Relaxed point defects in C6SH4Br2 (P21/c)

Each is one defect in a periodic cell, named by the atoms that it adds and removes. Nearby atoms may have rearranged, and its site needn't be the most stable one. Unless it was free, the lattice is the bulk crystal's, which may come from another functional.

One interstitial C atom (Br24C73H48S12, charge -2), relaxed in r2SCAN+rVV10:
157
Lattice="0 -11.7668 0 -12.2536 0 -0.5214 0.5947 0 -15.4606" pbc="T T T"
C -9.741 -4.406 -15.895
C -7.248 -11.249 -15.791
C -9.617 -8.148 -15.759
C -7.522 -3.421 -15.795
C -7.377 -7.225 -15.719
C -3.521 -8.48 -15.571
C -3.62 -4.564 -15.62
C -1.365 -7.362 -15.524
C -1.467 -3.443 -15.539
H -0.545 -11.018 -15.404
H -4.348 -8.954 -15.055
H -4.467 -5.017 -15.117
H -4.399 -1.179 -15.103
C -2.452 -0.192 -15.129
H -0.532 -6.935 -14.976
H -0.65 -3 -14.98
C -2.44 -7.955 -14.856
C -2.558 -4.026 -14.888
C -9.515 -0.535 -14.615
C -9.725 -4.479 -14.512
C -7.373 -11.32 -14.414
C -9.549 -8.293 -14.386
C -7.573 -3.509 -14.415
C -7.392 -7.343 -14.339
Br -11.086 -1.223 -13.786
C -8.497 -0.078 -13.79
C -8.662 -4.042 -13.737
C -8.453 -7.901 -13.635
Br -11.251 -5.173 -13.609
Br -11.04 -9.073 -13.491
Br -6.119 -2.859 -13.389
S -2.357 -0.256 -13.362
Br -5.975 -10.655 -13.324
Br -5.909 -6.72 -13.342
H -1.302 -11.205 -13.224
S -2.5 -8.067 -13.105
S -2.655 -4.109 -13.138
H -1.292 -7.53 -12.87
H -1.53 -3.42 -12.886
H -8.68 -4.097 -12.655
H -8.572 -0.125 -12.71
H -8.42 -8.018 -12.56
H -2.841 -10.077 -11.05
H -2.763 -2.051 -11.067
H -2.77 -5.986 -11.04
H -10.013 -9.605 -10.832
H -10.058 -5.578 -10.844
H -10.135 -1.42 -10.763
S -8.748 -9.99 -10.592
S -8.81 -6.005 -10.583
S -8.979 -2.063 -10.533
Br -5.325 -8.658 -10.331
Br -5.298 -4.678 -10.282
Br -5.324 -0.82 -10.34
Br -0.261 -11.124 -10.115
Br -0.238 -7.177 -10.111
Br -0.236 -3.22 -10.113
C -2.817 -9.923 -9.979
C -2.777 -5.927 -9.959
C -2.791 -2.018 -9.985
C -3.855 -9.294 -9.298
C -3.838 -5.353 -9.269
C -3.88 -1.482 -9.309
C -1.75 -10.335 -9.192
C -1.733 -6.424 -9.191
C -1.744 -2.489 -9.208
C -8.832 -9.872 -8.844
H -10.787 -8.943 -8.765
C -8.917 -5.908 -8.835
C -9.016 -1.955 -8.781
H -10.871 -4.973 -8.746
H -6.886 -10.786 -8.601
H -6.982 -6.849 -8.605
H -7.083 -2.92 -8.637
H -10.948 -0.986 -8.605
C -9.938 -9.314 -8.201
C -10.027 -5.358 -8.185
C -7.743 -10.345 -8.105
C -7.834 -6.404 -8.102
C -7.911 -2.474 -8.096
C -10.09 -1.393 -8.079
C -3.859 -9.094 -7.932
C -3.885 -5.288 -7.887
C -3.937 -1.407 -7.929
C -1.689 -10.165 -7.822
C -1.721 -6.385 -7.809
C -1.745 -2.448 -7.824
H -4.687 -8.594 -7.445
H -4.741 -4.861 -7.377
H -4.787 -0.954 -7.431
H -0.914 -2.85 -7.253
H -0.832 -10.503 -7.249
C -2.76 -9.522 -7.156
H -0.899 -6.802 -7.238
C -2.861 -1.9 -7.181
C -2.826 -5.826 -7.148
C -9.93 -9.232 -6.816
C -10.017 -5.309 -6.799
C -7.784 -10.243 -6.723
C -7.879 -6.332 -6.718
C -7.901 -2.412 -6.713
C -10.024 -1.352 -6.693
C -8.865 -9.687 -6.047
Br -11.463 -8.521 -5.96
C -8.958 -5.782 -6.036
C -8.94 -1.85 -5.982
Br -11.533 -4.608 -5.894
Br -6.422 -3.124 -5.763
Br -6.298 -10.86 -5.72
Br -6.418 -6.995 -5.716
Br -11.473 -0.612 -5.677
S -2.728 -9.265 -5.446
H -2.762 -7.287 -5.352
S -2.902 -5.845 -5.396
S -3.01 -1.83 -5.438
H -1.699 -1.924 -5.15
H -8.872 -9.61 -4.965
H -8.971 -5.73 -4.954
H -8.903 -1.797 -4.901
H -1.37 -10.533 -3.729
H -3.47 -0.019 -3.503
H -3.047 -7.795 -3.276
H -3.082 -3.893 -3.31
H -10.02 -11.448 -3.121
H -10.375 -4.138 -3.08
H -10.281 -8.018 -2.954
S -8.7 -11.628 -2.871
S -9.127 -3.709 -2.82
C -1.138 -10.923 -2.745
S -9.051 -7.51 -2.724
Br -5.602 -5.204 -2.559
Br -11.871 -10.047 -2.515
Br -5.576 -9.057 -2.48
Br -5.796 -1.405 -2.518
Br -0.559 -6.482 -2.377
Br -0.592 -2.623 -2.363
C -3.325 -0.098 -2.432
C -3.042 -7.829 -2.195
C -3.1 -3.929 -2.228
C -2.12 -11.358 -1.857
C -4.274 -0.668 -1.631
C -4.097 -8.401 -1.494
C -4.164 -4.498 -1.542
C -2.062 -3.415 -1.463
C -1.993 -7.315 -1.448
C -8.89 -11.72 -1.128
C -9.215 -3.868 -1.079
H -10.857 -0.868 -1.146
C -9.099 -7.642 -0.977
H -11.193 -4.757 -0.999
H -6.958 -10.818 -0.784
H -11.108 -8.44 -0.832
H -7.111 -6.811 -0.77
H -7.254 -2.987 -0.829
C -10.041 -0.494 -0.538
C -2.019 -11.423 -0.433
C -4.207 -0.735 -0.239

One interstitial C atom (Br24C73H48S12, charge +1, atomic moments summing to 0.6 μB), loosely relaxed in r2SCAN+rVV10:
157
Lattice="0 -11.7668 0 -12.2536 0 -0.5214 0.5947 0 -15.4606" pbc="T T T"
C -9.725 -8.325 -15.863
C -9.738 -4.388 -15.855
C -7.571 -11.134 -15.806
C -7.533 -3.378 -15.765
C -9.748 -0.45 -15.808
C -7.542 -7.262 -15.748
C -3.642 -8.401 -15.552
H -4.511 -1.2 -15.472
C -1.43 -7.385 -15.44
H -4.474 -8.901 -15.07
H -4.457 -4.976 -15.147
H -0.621 -2.987 -15.014
H -0.555 -7.079 -14.877
C -2.543 -3.989 -14.919
C -2.53 -7.982 -14.808
C -9.683 -8.484 -14.486
C -9.668 -4.559 -14.481
C -7.504 -11.32 -14.433
C -7.554 -7.455 -14.376
C -7.529 -3.557 -14.393
C -9.627 -0.613 -14.436
S -2.336 -0.24 -13.955
H -1.197 -11.292 -13.945
C -8.61 -8.069 -13.711
C -8.581 -4.161 -13.716
C -8.516 -0.183 -13.722
Br -11.176 -9.283 -13.611
Br -11.148 -5.339 -13.577
Br -5.97 -10.739 -13.488
Br -11.058 -1.409 -13.464
Br -6.047 -2.924 -13.396
Br -6.094 -6.842 -13.341
S -2.583 -4.183 -13.178
S -2.583 -8.237 -13.076
H -1.348 -3.71 -12.939
H -1.397 -7.67 -12.797
H -8.436 -0.332 -12.652
H -8.591 -8.206 -12.637
H -8.553 -4.303 -12.643
H -2.786 -6.167 -11.114
H -2.722 -2.2 -11.108
H -9.893 -9.391 -10.88
H -9.848 -1.798 -10.864
H -9.969 -5.605 -10.799
S -8.636 -2.336 -10.645
S -8.884 -10.205 -10.517
S -8.811 -6.221 -10.507
Br -5.316 -4.92 -10.35
Br -5.199 -0.837 -10.353
H -2.663 -10.141 -10.222
Br -0.217 -7.304 -10.196
Br -0.165 -3.359 -10.184
C -2.77 -6.082 -10.035
C -2.71 -2.122 -10.027
Br -0.054 -11.188 -9.482
Br -5.163 -8.875 -9.381
C -1.691 -6.522 -9.284
C -3.836 -5.529 -9.337
C -1.648 -2.594 -9.269
C -3.763 -1.533 -9.335
C -2.614 -10.066 -9.141
C -8.655 -2.187 -8.902
C -8.985 -9.909 -8.795
H -10.803 -8.726 -8.809
C -8.854 -5.944 -8.777
H -10.768 -4.925 -8.711
H -6.699 -3.095 -8.729
H -10.61 -1.264 -8.744
H -6.957 -6.951 -8.508
H -7.181 -11.045 -8.449
C -1.49 -10.508 -8.449
C -3.67 -9.525 -8.425
C -10.017 -9.168 -8.206
C -7.534 -2.649 -8.202
C -9.737 -1.629 -8.216
C -9.921 -5.296 -8.143
C -7.974 -10.457 -7.998
C -7.777 -6.431 -8.027
C -3.854 -5.422 -7.955
C -3.778 -1.413 -7.954
C -1.645 -6.432 -7.903
C -1.604 -2.499 -7.887
H -0.782 -6.791 -7.355
H -4.701 -4.978 -7.446
H -4.612 -0.935 -7.45
H -0.751 -2.876 -7.333
C -2.745 -5.88 -7.24
C -2.683 -1.9 -7.23
C -1.384 -10.414 -7.065
C -3.634 -9.436 -7.034
C -9.992 -8.994 -6.833
C -9.868 -5.148 -6.766
C -7.522 -2.544 -6.822
C -9.655 -1.529 -6.838
C -7.787 -6.26 -6.654
H -0.486 -10.738 -6.553
C -7.991 -10.225 -6.635
H -4.46 -8.999 -6.484
C -2.481 -9.883 -6.39
C -8.569 -1.977 -6.105
C -8.994 -9.493 -6.01
Br -11.368 -7.948 -6.014
C -8.817 -5.607 -5.987
Br -11.358 -4.366 -5.863
Br -11.087 -0.726 -5.88
Br -6.036 -3.191 -5.848
Br -6.601 -10.936 -5.567
Br -6.378 -6.986 -5.616
S -2.809 -5.782 -5.477
S -2.714 -1.721 -5.485
H -1.476 -5.772 -5.284
H -1.443 -2.097 -5.266
H -8.533 -1.885 -5.027
H -8.985 -9.317 -4.941
H -8.807 -5.483 -4.91
H -1.311 -8.65 -4.754
S -2.462 -9.378 -4.637
H -4.22 -11.533 -3.962
C -1.841 -10.411 -3.355
H -3.216 -3.584 -3.329
H -3.278 -7.255 -3.157
H -9.911 -0.761 -3.081
Br -0.007 -10.396 -2.956
H -10.41 -7.928 -3.031
H -10.452 -3.97 -3.033
C -3.948 -11.607 -2.916
S -9.389 -11.313 -2.766
S -9.165 -7.488 -2.776
S -9.207 -3.538 -2.777
Br -6.313 -1.33 -2.695
Br -5.673 -5.017 -2.575
C -2.736 -11.072 -2.451
Br -5.722 -8.746 -2.498
Br -0.661 -2.421 -2.39
Br -0.616 -6.4 -2.265
C -3.194 -3.696 -2.251
C -3.209 -7.513 -2.108
C -4.752 -0.529 -2.028
C -4.231 -4.319 -1.564
C -4.251 -8.161 -1.454
C -2.128 -3.24 -1.488
C -2.1 -7.17 -1.346
C -2.386 -11.214 -1.089
C -9.296 -11.587 -1.029
H -11.173 -8.676 -0.972
C -9.231 -7.714 -1.035
C -9.242 -3.795 -1.038
H -7.358 -10.652 -0.886
H -11.206 -4.716 -0.949
H -11.229 -0.797 -0.871
H -7.304 -6.764 -0.772
H -7.288 -2.905 -0.798
H -1.461 -10.783 -0.723
C -4.442 -0.661 -0.681
C -4.231 -4.475 -0.187
C -3.249 -0.091 -0.209
C -2.065 -3.369 -0.11

One interstitial C atom (Br24C73H48S12, charge -1, atomic moments summing to 0.5 μB), loosely relaxed in r2SCAN+rVV10:
157
Lattice="0 -11.7668 0 -12.2536 0 -0.5214 0.5947 0 -15.4606" pbc="T T T"
C -9.759 -4.43 -15.892
C -9.63 -8.159 -15.783
C -7.546 -3.433 -15.796
C -7.392 -7.232 -15.73
C -3.566 -8.436 -15.605
C -3.624 -4.525 -15.622
C -1.383 -7.37 -15.529
C -1.457 -3.432 -15.524
H -0.592 -10.9 -15.327
H -4.409 -8.894 -15.099
H -4.475 -4.975 -15.122
H -0.542 -6.974 -14.97
H -0.631 -3.013 -14.959
H -4.364 -1.212 -15.047
C -2.466 -0.151 -15.035
C -2.477 -7.946 -14.873
C -2.557 -4.006 -14.879
C -9.51 -0.546 -14.606
C -7.381 -11.296 -14.455
C -9.741 -4.496 -14.508
C -9.577 -8.293 -14.406
C -7.416 -7.343 -14.35
C -7.594 -3.513 -14.414
Br -11.06 -1.231 -13.752
C -8.486 -0.064 -13.804
C -8.486 -7.894 -13.652
C -8.681 -4.048 -13.735
Br -11.256 -5.196 -13.603
Br -11.07 -9.066 -13.512
Br -5.957 -10.634 -13.394
Br -6.143 -2.848 -13.387
Br -5.945 -6.714 -13.34
S -2.381 -0.25 -13.281
H -1.27 -11.275 -13.132
S -2.552 -8.082 -13.127
S -2.679 -4.102 -13.134
H -1.339 -7.564 -12.872
H -1.496 -3.524 -12.859
H -8.698 -4.1 -12.653
H -8.536 -0.107 -12.722
H -8.465 -7.996 -12.574
H -2.777 -2.05 -11.053
H -2.805 -10.066 -11.025
H -2.804 -5.962 -11.036
H -9.859 -9.623 -10.918
H -10.09 -5.597 -10.832
H -10.093 -1.48 -10.787
S -8.598 -9.996 -10.639
S -8.841 -6.021 -10.577
S -8.917 -2.087 -10.555
Br -5.27 -8.632 -10.293
Br -5.321 -4.66 -10.266
Br -5.316 -0.789 -10.315
Br -0.213 -11.125 -10.096
Br -0.27 -7.152 -10.124
Br -0.243 -3.221 -10.109
C -2.776 -9.912 -9.954
C -2.802 -5.901 -9.954
C -2.793 -2.006 -9.971
C -3.803 -9.274 -9.266
C -3.858 -5.326 -9.257
C -3.87 -1.458 -9.286
C -1.706 -10.331 -9.176
C -1.754 -6.398 -9.191
C -1.746 -2.488 -9.201
C -8.729 -9.877 -8.891
H -10.689 -8.955 -8.866
C -8.935 -5.912 -8.828
C -8.974 -1.978 -8.807
H -10.903 -5.005 -8.734
H -10.917 -1.019 -8.671
H -6.779 -10.772 -8.597
H -6.985 -6.828 -8.603
H -7.034 -2.925 -8.619
C -9.856 -9.324 -8.277
C -10.048 -5.373 -8.176
C -7.655 -10.342 -8.125
C -7.842 -6.393 -8.098
C -7.877 -2.484 -8.099
C -10.065 -1.42 -8.133
C -3.804 -9.069 -7.901
C -3.902 -5.272 -7.875
C -3.923 -1.386 -7.905
C -1.639 -10.159 -7.805
C -1.734 -6.362 -7.809
C -1.74 -2.451 -7.817
H -4.62 -8.553 -7.409
H -4.757 -4.848 -7.36
H -4.773 -0.934 -7.404
H -0.909 -2.861 -7.252
H -0.779 -10.497 -7.24
H -0.906 -6.779 -7.246
C -2.848 -1.896 -7.168
C -2.705 -9.513 -7.136
C -2.839 -5.815 -7.141
C -9.882 -9.24 -6.893
C -10.031 -5.319 -6.791
C -7.739 -10.245 -6.745
C -7.885 -6.321 -6.715
C -7.896 -2.42 -6.716
C -10.024 -1.382 -6.748
C -8.84 -9.698 -6.095
Br -11.448 -8.556 -6.072
C -8.967 -5.781 -6.03
C -8.959 -1.871 -6.006
Br -11.558 -4.644 -5.882
Br -11.503 -0.637 -5.81
Br -6.272 -10.852 -5.697
Br -6.417 -6.973 -5.71
Br -6.431 -3.106 -5.728
S -2.654 -9.249 -5.419
H -2.737 -7.305 -5.365
S -2.908 -5.839 -5.391
S -2.969 -1.832 -5.421
H -1.721 -2.254 -5.158
H -8.879 -9.624 -5.014
H -8.976 -5.73 -4.948
H -8.948 -1.835 -4.924
H -1.467 -10.572 -3.698
H -3.509 -11.69 -3.425
H -3.073 -7.708 -3.294
H -3.063 -3.871 -3.307
H -10.014 -0.234 -3.194
H -10.352 -4.264 -3.095
H -10.317 -7.856 -2.987
S -8.746 -11.681 -2.887
S -9.151 -3.729 -2.819
S -9.03 -7.545 -2.745
C -1.28 -10.688 -2.634
Br -11.867 -10.145 -2.557
Br -5.598 -5.153 -2.562
Br -5.602 -8.991 -2.532
Br -5.79 -1.397 -2.455
Br -0.546 -6.505 -2.367
C -3.379 -0.008 -2.352
Br -0.566 -2.621 -2.348
C -3.068 -7.77 -2.214
C -3.089 -3.897 -2.224
C -2.223 -11.233 -1.745
C -4.31 -0.641 -1.563
C -4.135 -8.337 -1.526
C -2.01 -7.296 -1.453
C -4.162 -4.459 -1.543
C -2.055 -3.392 -1.449
C -8.929 -11.745 -1.147
C -9.236 -3.889 -1.077
H -10.874 -0.94 -1.114
C -9.108 -7.654 -0.994
H -11.209 -4.79 -0.994
H -11.116 -8.453 -0.858
H -7.012 -10.787 -0.847
H -7.127 -6.808 -0.777
H -7.277 -3.003 -0.83
C -10.059 -0.53 -0.53
C -7.881 -11.233 -0.374
C -2.068 -11.319 -0.342
C -4.197 -0.717 -0.18

One interstitial H atom (Br24C72H49S12, charge +1), loosely relaxed in r2SCAN+rVV10:
157
Lattice="0 -11.7668 0 -12.2536 0 -0.5214 0.5947 0 -15.4606" pbc="T T T"
C -9.675 -0.346 -15.847
C -7.424 -11.06 -15.719
C -3.548 -0.638 -15.619
C -1.412 -3.445 -15.525
H -4.396 -8.96 -15.174
H -4.408 -5.046 -15.168
H -4.36 -1.143 -15.105
H -0.542 -10.892 -15.012
H -0.56 -6.986 -14.993
H -0.572 -3.071 -14.952
C -2.485 -7.985 -14.919
C -2.5 -4.062 -14.896
C -2.455 -0.147 -14.896
C -9.654 -8.467 -14.566
C -9.641 -4.556 -14.558
C -7.496 -7.477 -14.486
C -9.63 -0.59 -14.514
C -7.39 -11.292 -14.381
C -7.484 -3.586 -14.441
C -8.564 -8.062 -13.81
C -8.559 -4.167 -13.779
Br -11.152 -5.291 -13.668
C -8.462 -0.26 -13.674
Br -11.142 -9.229 -13.649
Br -11.084 -1.37 -13.648
Br -6.017 -6.874 -13.457
Br -6.018 -2.977 -13.394
Br -5.958 -10.747 -13.34
H -8.019 -1.2 -13.291
S -2.54 -8.208 -13.181
S -2.578 -4.274 -13.158
S -2.433 -0.381 -13.158
H -1.509 -11.209 -12.862
H -1.423 -7.52 -12.88
H -1.42 -3.66 -12.86
H -8.763 -11.519 -12.743
H -8.545 -8.174 -12.732
H -8.55 -4.305 -12.703
H -2.805 -10.089 -11.043
H -2.839 -6.175 -11.043
H -2.844 -2.268 -11.031
H -10.03 -9.506 -10.866
H -10.039 -5.67 -10.828
H -10.088 -1.755 -10.725
S -8.824 -10.041 -10.617
S -8.827 -6.189 -10.574
S -8.863 -2.258 -10.509
Br -5.312 -8.739 -10.315
Br -5.347 -4.837 -10.289
Br -5.344 -0.923 -10.259
Br -0.228 -11.187 -10.093
Br -0.251 -7.255 -10.123
Br -0.251 -3.354 -10.132
C -2.796 -9.985 -9.966
C -2.817 -6.062 -9.966
C -2.812 -2.15 -9.955
C -3.854 -9.389 -9.289
C -3.871 -5.471 -9.278
C -3.858 -1.555 -9.26
C -1.731 -10.426 -9.194
C -1.741 -6.495 -9.206
C -1.729 -2.581 -9.204
C -8.893 -9.905 -8.869
H -10.84 -8.952 -8.786
C -8.884 -5.996 -8.832
C -8.883 -2.069 -8.764
H -10.824 -5.029 -8.745
H -6.965 -10.861 -8.632
H -6.959 -6.958 -8.591
H -6.959 -3.041 -8.566
H -10.817 -1.092 -8.636
C -9.988 -9.319 -8.224
C -9.971 -5.396 -8.185
C -7.803 -10.384 -8.134
C -7.793 -6.472 -8.096
C -7.779 -2.551 -8.052
C -9.955 -1.467 -8.094
C -3.878 -9.244 -7.912
C -3.879 -5.325 -7.902
C -3.853 -1.403 -7.884
C -1.696 -10.31 -7.814
C -1.687 -6.374 -7.827
C -1.664 -2.457 -7.825
H -4.717 -8.765 -7.418
H -4.716 -4.852 -7.4
H -4.686 -0.929 -7.376
H -0.844 -10.676 -7.25
H -0.827 -6.734 -7.272
H -0.8 -2.818 -7.278
C -2.788 -9.717 -7.171
C -2.777 -5.787 -7.173
C -2.746 -1.866 -7.162
C -7.817 -10.242 -6.756
C -9.945 -9.201 -6.844
C -9.923 -5.275 -6.805
C -7.804 -6.322 -6.719
C -7.762 -2.407 -6.675
C -9.882 -1.352 -6.715
C -8.872 -9.639 -6.082
C -8.854 -5.716 -6.039
C -8.799 -1.801 -5.975
Br -11.431 -8.439 -5.929
Br -11.41 -4.502 -5.895
Br -11.344 -0.577 -5.767
Br -6.359 -10.888 -5.723
Br -6.347 -6.974 -5.692
Br -6.286 -3.062 -5.678
S -2.853 -9.52 -5.432
S -2.83 -5.59 -5.433
S -2.777 -1.664 -5.422
H -1.675 -10.109 -5.169
H -1.622 -6.118 -5.18
H -1.589 -2.24 -5.175
H -8.847 -9.504 -5.008
H -8.835 -5.596 -4.962
H -8.762 -1.696 -4.898
H -3.162 -11.503 -3.306
H -3.108 -7.574 -3.331
H -3.086 -3.655 -3.306
H -10.408 -7.899 -3.116
H -10.332 -3.966 -3.119
H -10.301 -11.733 -2.987
S -9.132 -7.556 -2.875
S -9.084 -3.562 -2.835
S -9.078 -11.245 -2.688
Br -5.592 -8.968 -2.617
Br -5.582 -5.046 -2.606
Br -5.621 -1.133 -2.538
Br -0.59 -10.363 -2.406
Br -0.563 -6.437 -2.377
C -3.097 -7.692 -2.254
Br -0.542 -2.519 -2.327
C -3.127 -11.621 -2.23
C -3.085 -3.771 -2.228
C -4.144 -8.313 -1.582
C -4.14 -4.389 -1.566
C -2.056 -11.162 -1.477
C -2.04 -7.238 -1.478
C -4.155 -0.479 -1.533
C -2.034 -3.319 -1.444
C -9.203 -7.753 -1.135
C -9.165 -3.816 -1.103
C -9.147 -11.491 -1.009
H -11.175 -8.651 -1.042
H -11.137 -4.721 -1.047
H -11.137 -0.623 -0.979
H -7.245 -6.852 -0.9
H -7.204 -10.542 -0.759
H -7.199 -2.944 -0.835
C -10.302 -8.329 -0.484
C -10.274 -4.398 -0.475
C -8.089 -7.319 -0.402
C -8.056 -3.403 -0.353
C -4.16 -8.468 -0.207
C -4.17 -4.546 -0.19
C -1.989 -11.284 -0.097
C -1.999 -7.366 -0.098

One interstitial H atom (Br24C72H49S12, charge -1), loosely relaxed in r2SCAN+rVV10:
157
Lattice="0 -11.7668 0 -12.2536 0 -0.5214 0.5947 0 -15.4606" pbc="T T T"
C -7.302 -11.212 -15.783
C -7.547 -3.399 -15.797
C -3.731 -8.398 -15.64
C -1.53 -7.381 -15.482
C -1.441 -3.446 -15.473
C -3.709 -0.852 -15.464
C -1.767 -11.203 -15.193
H -4.57 -8.905 -15.176
H -4.414 -5.107 -15.196
H -4.449 -1.533 -15.061
C -2.635 -7.987 -14.875
H -0.673 -7.064 -14.898
C -2.509 -4.124 -14.878
H -0.604 -3.092 -14.881
C -9.56 -0.55 -14.664
C -2.704 -0.313 -14.652
H -0.994 -10.775 -14.563
C -9.735 -8.504 -14.58
C -7.625 -7.45 -14.572
C -9.711 -4.567 -14.538
C -7.396 -11.401 -14.416
C -7.574 -3.571 -14.424
C -8.643 -8.059 -13.85
C -8.64 -4.161 -13.758
Br -11.117 -1.297 -13.839
C -8.515 -0.204 -13.818
Br -11.189 -9.267 -13.611
Br -6.14 -6.817 -13.566
Br -11.213 -5.316 -13.641
Br -6.111 -2.982 -13.375
Br -5.966 -10.821 -13.321
S -2.713 -8.309 -13.153
S -2.567 -4.482 -13.161
S -2.668 -0.758 -12.955
H -8.587 -8.179 -12.775
H -1.519 -7.778 -12.836
H -1.545 -3.695 -12.798
H -8.63 -4.297 -12.684
H -8.557 -0.368 -12.749
H -1.606 -0.009 -12.624
H -9.742 -9.729 -11.07
H -2.885 -6.314 -11.049
H -2.755 -10.252 -10.895
H -10.009 -5.729 -10.874
H -2.888 -2.47 -10.906
H -9.959 -1.798 -10.858
S -8.579 -10.296 -10.705
S -8.833 -6.31 -10.58
S -8.803 -2.426 -10.591
Br -5.38 -4.95 -10.363
Br -5.228 -8.856 -10.175
Br -5.342 -1.032 -10.212
Br -0.278 -7.286 -10.101
Br -0.147 -11.24 -10.001
C -2.853 -6.131 -9.982
Br -0.249 -3.376 -10.019
C -2.709 -10.077 -9.827
C -2.828 -2.253 -9.848
C -3.905 -5.512 -9.319
C -1.764 -6.504 -9.209
C -3.861 -1.603 -9.183
C -1.615 -10.463 -9.066
C -3.744 -9.443 -9.149
H -10.609 -8.933 -9.072
C -1.718 -2.596 -9.091
C -8.722 -9.991 -8.988
C -8.869 -6 -8.854
C -8.814 -2.166 -8.857
H -10.791 -4.999 -8.795
H -10.728 -1.153 -8.76
H -6.849 -10.999 -8.582
H -6.963 -6.992 -8.585
H -6.899 -3.154 -8.633
C -9.809 -9.304 -8.443
C -7.689 -10.454 -8.166
C -9.936 -5.348 -8.227
C -9.872 -1.524 -8.207
C -7.78 -6.462 -8.107
C -7.711 -2.638 -8.134
C -3.905 -5.289 -7.953
C -3.718 -9.218 -7.783
C -1.699 -6.3 -7.84
C -3.823 -1.335 -7.825
C -1.527 -10.267 -7.696
C -1.62 -2.359 -7.729
H -4.746 -4.803 -7.47
H -4.541 -8.714 -7.289
H -0.826 -6.613 -7.278
H -4.641 -0.813 -7.341
C -2.791 -5.694 -7.207
H -0.736 -2.655 -7.176
H -0.651 -10.587 -7.144
C -9.832 -9.089 -7.074
C -2.698 -1.732 -7.09
C -2.599 -9.638 -7.048
C -9.88 -5.173 -6.853
C -7.766 -10.208 -6.805
C -7.69 -2.436 -6.764
C -9.795 -1.353 -6.833
C -7.782 -6.255 -6.738
Br -11.326 -8.201 -6.33
C -8.826 -9.525 -6.22
C -8.818 -5.607 -6.076
C -8.714 -1.793 -6.083
Br -11.375 -4.395 -5.965
Br -11.181 -0.467 -5.894
Br -6.36 -10.828 -5.69
Br -6.345 -6.919 -5.701
Br -6.224 -3.057 -5.735
S -2.834 -5.392 -5.482
S -2.716 -1.399 -5.375
S -2.62 -9.294 -5.334
H -8.868 -9.344 -5.152
H -1.677 -6.004 -5.179
H -1.445 -1.766 -5.127
H -1.461 -9.884 -4.963
H -8.807 -5.474 -5.001
H -8.674 -1.629 -5.012
Br -12.033 -10.121 -3.467
H -3.228 -7.409 -3.258
H -10.445 -8.422 -3.175
H -3.138 -3.45 -3.247
H -10.084 -11.178 -3.143
H -10.383 -4.132 -3.095
H -3.439 -11.126 -2.95
S -8.754 -11.416 -2.867
S -9.43 -7.539 -2.927
S -9.177 -3.609 -2.821
Br -5.739 -8.818 -2.598
Br -5.598 -4.954 -2.62
Br -5.654 -1.206 -2.506
Br -0.66 -6.395 -2.253
C -3.226 -7.575 -2.188
C -3.126 -3.649 -2.182
Br -0.635 -2.301 -2.204
C -3.399 -11.396 -1.9
C -4.161 -4.331 -1.552
H -1.701 -10.164 -1.477
C -4.296 -8.188 -1.547
C -2.155 -7.188 -1.396
C -2.077 -3.221 -1.381
C -4.324 -0.498 -1.345
C -9.375 -7.765 -1.187
H -10.969 -0.662 -1.2
C -8.966 -11.597 -1.141
C -2.427 -10.855 -1.069
C -9.242 -3.836 -1.085
H -11.291 -8.762 -1.036
H -7.444 -6.802 -1.015
H -11.203 -4.765 -1.023
H -7.017 -10.752 -0.758
H -7.296 -2.925 -0.824
C -10.127 -0.379 -0.578
C -10.429 -8.382 -0.495
C -8.257 -7.287 -0.486
C -10.346 -4.423 -0.454
C -4.181 -4.573 -0.189
